Relaxed crystal structures

BaYCu10 (Pmmm), relaxed in r2SCAN:
{"group": "Pmmm", "cell": {"a": 4.003, "b": 5.175, "c": 9.018}, "sites": [["Ba", "1a", 0, 0, 0], ["Y", "1g", 0, 0.5, 0.5], ["Cu", "1d", 0.5, 0, 0.5], ["Cu", "1f", 0.5, 0.5, 0], ["Cu", "2q", 0, 0, 0.3434], ["Cu", "2r", 0, 0.5, 0.1809], ["Cu", "4v", 0.5, 0.2604, 0.2674]]}

BaCu3Ge2 (C2/m), relaxed in r2SCAN:
{"group": "C2/m", "cell": {"a": 16.008, "b": 4.147, "c": 7.473, "beta": 112.94}, "sites": [["Ba", "4i", 0.1521, 0, 0.0719], ["Cu", "4i", 0.0255, 0, 0.3678], ["Cu", "4i", 0.3085, 0, 0.5404], ["Cu", "4i", 0.4171, 0, 0.3747], ["Ge", "4i", 0.1776, 0, 0.6355], ["Ge", "4i", 0.4727, 0, 0.7862]]}

BaCu2Ge (R-3m), relaxed in r2SCAN:
{"group": "R-3m", "cell": {"a": 4.253, "c": 16.862}, "sites": [["Ba", "3a", 0, 0, 0], ["Cu", "6c", 0, 0, 0.1872], ["Ge", "3b", 0, 0, 0.5]]}

BaCu6As4 (I4/mmm), relaxed in r2SCAN:
{"group": "I4/mmm", "cell": {"a": 4.049, "c": 23.92}, "sites": [["Ba", "2a", 0, 0, 0], ["Cu", "4d", 0, 0.5, 0.25], ["Cu", "8g", 0, 0.5, 0.1322], ["As", "4e", 0, 0, 0.1924], ["As", "4e", 0, 0, 0.422]]}

BaCu3Ga2 (Cmmm), relaxed in r2SCAN:
{"group": "Cmmm", "cell": {"a": 5.448, "b": 9.74, "c": 4.108}, "sites": [["Ba", "2a", 0, 0, 0], ["Cu", "4i", 0, 0.3316, 0], ["Cu", "2c", 0.5, 0, 0.5], ["Ga", "4f", 0.25, 0.25, 0.5]]}

BaCu3Ge2 (P6/mmm), relaxed in r2SCAN:
{"group": "P6/mmm", "cell": {"a": 5.903, "c": 3.682}, "sites": [["Ba", "1a", 0, 0, 0], ["Ge", "2c", "1/3", "2/3", 0], ["Cu", "3g", 0.5, 0, 0.5]]}
